Relaxed surfaces of Ta6AlSb (Pm-3)

Miller indices refer to the conventional cell with roughly a = 5.3 Å. A slab's termination, or an adsorbate's site, needn't be the most stable one. Unless it was free, the lattice is the bulk crystal's, which may come from another functional.

A (111) slab with O added as an adsorbate (6 Al, 1 O, 6 Sb and 36 Ta atoms), relaxed in RPBE with the first 25 atoms held:
49
Lattice="7.4779 0 0 0 12.952 0 0 0 24.0585" pbc="T T F"
Al 0.006 12.945 6.558
Ta 3.115 0.659 7.087
Ta 5.35 2.375 7.114
Ta 2.741 3.387 7.091
Ta 6.927 7.129 7.142
Ta 1.563 8.907 7.113
Ta 6.46 9.906 7.135
Sb 0.003 4.304 7.658
Sb 3.73 10.804 7.704
Ta 5.565 0.144 8.533
Ta 1.087 1.57 8.541
Ta 4.517 4.758 8.53
Ta 1.875 6.67 8.529
Ta 4.838 8.016 8.537
Ta 0.812 11.22 8.546
Al 3.736 2.162 9.418
Al 0.002 8.628 9.449
Ta 1.917 4.297 9.948
Ta 6.543 5.981 9.944
Ta 6.484 2.678 9.964
Ta 2.768 9.136 9.983
Ta 5.643 10.754 9.987
Ta 2.799 12.472 10.001
Sb 0 0 10.779
Sb 3.739 6.476 10.779
Ta 4.681 0.479 11.552
Ta 1.824 2.201 11.566
Ta 4.71 3.814 11.58
Ta 0.935 6.98 11.616
Ta 5.56 8.66 11.601
Ta 0.995 10.28 11.59
Al 7.474 4.329 12.122
Al 3.739 10.793 12.145
Ta 6.653 1.744 13.018
Ta 2.645 4.917 13.035
Ta 5.603 6.301 13.035
Ta 2.957 8.195 13.037
Ta 6.394 11.389 13.009
Ta 1.913 12.821 13.035
Sb 3.718 2.122 13.845
Sb 0.003 8.679 13.894
Ta 1.041 3.002 14.428
Ta 5.796 4.025 14.409
Ta 0.542 5.903 14.401
Ta 4.736 9.564 14.47
Ta 2.134 10.593 14.457
Ta 4.383 12.283 14.48
Al 7.467 0.001 15.002
O 7.452 4.336 15.612

A (111) slab (6 Al, 6 Sb and 36 Ta atoms), relaxed in RPBE with the first 25 atoms held:
48
Lattice="7.4779 0 0 0 12.952 0 0 0 24.0585" pbc="T T F"
Al 0.006 12.945 6.558
Ta 3.115 0.659 7.087
Ta 5.35 2.375 7.114
Ta 2.741 3.387 7.091
Ta 6.927 7.129 7.142
Ta 1.563 8.907 7.113
Ta 6.46 9.906 7.135
Sb 0.003 4.304 7.658
Sb 3.73 10.804 7.704
Ta 5.565 0.144 8.533
Ta 1.087 1.57 8.541
Ta 4.517 4.758 8.53
Ta 1.875 6.67 8.529
Ta 4.838 8.016 8.537
Ta 0.812 11.22 8.546
Al 3.736 2.162 9.418
Al 0.002 8.628 9.449
Ta 1.917 4.297 9.948
Ta 6.543 5.981 9.944
Ta 6.484 2.678 9.964
Ta 2.768 9.136 9.983
Ta 5.643 10.754 9.987
Ta 2.799 12.472 10.001
Sb 0 0 10.779
Sb 3.739 6.476 10.779
Ta 4.675 0.483 11.559
Ta 1.834 2.2 11.572
Ta 4.71 3.816 11.578
Ta 0.934 6.976 11.617
Ta 5.56 8.657 11.606
Ta 0.992 10.274 11.595
Al 7.475 4.328 12.109
Al 3.739 10.792 12.141
Ta 6.664 1.736 13.013
Ta 2.643 4.941 13.027
Ta 5.601 6.29 13.032
Ta 2.96 8.195 13.03
Ta 6.391 11.382 13.016
Ta 1.911 12.814 13.031
Sb 3.744 2.15 13.858
Sb 7.471 8.653 13.901
Ta 1.015 3.05 14.421
Ta 5.908 4.049 14.44
Ta 0.548 5.826 14.417
Ta 2.124 10.581 14.445
Ta 4.732 9.565 14.467
Ta 4.365 12.293 14.471
Al 7.462 0.009 15.001
